Relaxed crystal structures

PbO2 (I4/m), relaxed in HSE06:
{"group": "I4/m", "cell": {"a": 11.164, "c": 3.35}, "sites": [["Pb", "8h", 0.3492, 0.1648, 0], ["O", "8h", 0.1568, 0.2122, 0], ["O", "8h", 0.5414, 0.1599, 0]]}

Pb2O3 (R-3), relaxed in HSE06:
{"group": "R-3", "cell": {"a": 5.632, "c": 21.517}, "sites": [["Pb", "6c", 0, 0, 0.3962], ["Pb", "6c", 0, 0, 0.1663], ["O", "18f", 0.3325, 0.018, 0.2207]]}

Pb5O8 (C2/m), relaxed in HSE06:
{"group": "C2/m", "cell": {"a": 12.685, "b": 6.619, "c": 5.657, "beta": 110.59}, "sites": [["Pb", "2c", 0, 0, 0.5], ["Pb", "4g", 0, 0.2572, 0], ["Pb", "4i", 0.695, 0, 0.6501], ["O", "8j", 0.0973, 0.2328, 0.3984], ["O", "4i", 0.0917, 0, 0.9059], ["O", "4i", 0.6001, 0, 0.9374]]}

Pb5O8 (R-3m), relaxed in HSE06:
{"group": "R-3m", "cell": {"a": 6.567, "c": 20.715}, "sites": [["Pb", "9e", 0.5, 0, 0], ["Pb", "6c", 0, 0, 0.1064], ["O", "6c", 0, 0, 0.2798], ["O", "18h", 0.1731, 0.8269, 0.0535]]}

Pb5O8 (R-3m), relaxed in HSE06:
{"group": "R-3m", "cell": {"a": 6.601, "c": 17.783}, "sites": [["Pb", "9e", 0.5, 0, 0], ["Pb", "6c", 0, 0, 0.1291], ["O", "6c", 0, 0, 0.3947], ["O", "18h", 0.8227, 0.1773, 0.0645]]}

Pb2O3 (R-3), relaxed in r2SCANh:
{"group": "R-3", "cell": {"a": 5.646, "c": 19.641}, "sites": [["Pb", "6c", 0, 0, 0.3861], ["Pb", "6c", 0, 0, 0.1654], ["O", "18f", 0.3309, 0.0188, 0.2261]]}

Pb4O7 (R-3), relaxed in HSE06:
{"group": "R-3", "cell": {"a": 8.731, "c": 17.899}, "sites": [["Pb", "18f", 0.4219, 0.1411, -0.0051], ["Pb", "6c", 0, 0, 0.1299], ["O", "18f", 0.7533, 0.7967, 0.064], ["O", "18f", 0.4782, 0.3781, 0.0584], ["O", "6c", 0, 0, 0.393]]}

Pb4O7 (P-1), relaxed in HSE06:
{"group": "P-1", "cell": {"a": 8.723, "b": 8.732, "c": 7.382, "alpha": 97.95, "beta": 115.3, "gamma": 119.74}, "sites": [["Pb", "2i", 0.4321, 0.1479, 1.0172], ["Pb", "2i", 0.8602, 0.2816, 1.0015], ["Pb", "2i", 0.7276, 0.5837, 1.0149], ["Pb", "2i", 0.2141, 0.1553, 0.391], ["O", "2i", 0.8519, 0.8753, 0.2017], ["O", "2i", 0.3043, 0.0268, 0.1948], ["O", "2i", 0.1567, 0.3228, 0.1858], ["O", "2i", 0.572, 0.4548, 0.1843], ["O", "2i", 0.7193, 0.1597, 0.1743], ["O", "2i", 1.0085, 0.5969, 0.1798], ["O", "2i", 0.4263, 0.7292, 0.1616]]}

Pb2O3 (R3c), relaxed in HSE06:
{"group": "R3c", "cell": {"a": 5.992, "c": 14.7}, "sites": [["Pb", "6a", 0, 0, 0.283], ["Pb", "6a", 0, 0, 0.0101], ["O", "18b", 0.1139, 0.3608, 0.0735]]}

Pb5O8 (C2/m), relaxed in r2SCANh:
{"group": "C2/m", "cell": {"a": 12.472, "b": 6.622, "c": 5.656, "beta": 110.61}, "sites": [["Pb", "2c", 0, 0, 0.5], ["Pb", "4g", 0, 0.2578, 0], ["Pb", "4i", 0.7, 0, 0.6518], ["O", "8j", 0.0996, 0.2315, 0.3986], ["O", "4i", 0.0942, 0, 0.9073], ["O", "4i", 0.6026, 0, 0.9393]]}
